Relaxed surfaces of Ta2Mo2C3 (R-3m)

Miller indices refer to the conventional cell with roughly a = 3.1 Å, c = 29.7 Å. A slab's termination, or an adsorbate's site, needn't be the most stable one. Unless it was free, the lattice is the bulk crystal's, which may come from another functional.

A (0001) slab (6 C, 4 Mo and 4 Ta atoms), relaxed in r2SCAN:
14
Lattice="3.1131 0 0 -1.5565 2.696 0 0 0 32.15" pbc="T T F"
Mo 0 0 7.479
C 0 1.797 8.511
Ta 1.557 0.899 9.812
C 0 0 11.149
Ta 0 1.797 12.502
C 1.557 0.899 13.781
Mo 0 0 14.857
Mo 0 1.797 17.293
C 1.557 0.899 18.369
Ta 0 0 19.648
C 0 1.797 21.001
Ta 1.557 0.899 22.339
C 0 0 23.639
Mo 0 1.797 24.671
